Relaxed crystal structures

MnRuI6 (P312), relaxed in r2SCAN+U+rVV10:
{"group": "P312", "cell": {"a": 6.963, "c": 6.517}, "sites": [["Mn", "1a", 0, 0, 0], ["Ru", "1c", "1/3", "2/3", 0], ["I", "6l", 0.0198, 0.3503, 0.2401]]}

MnNbI6 (P-31m), relaxed in r2SCAN+U+rVV10:
{"group": "P-31m", "cell": {"a": 7.133, "c": 6.683}, "sites": [["Mn", "1a", 0, 0, 0], ["Nb", "1b", 0, 0, 0.5], ["I", "6k", 0.3226, 0, 0.2588]]}

MnTiI4 (R-3m), relaxed in r2SCAN+U+rVV10:
{"group": "R-3m", "cell": {"a": 4.163, "c": 41.114}, "sites": [["Mn", "3a", 0, 0, 0], ["Ti", "3b", 0, 0, 0.5], ["I", "6c", 0, 0, 0.3737], ["I", "6c", 0, 0, 0.126]]}
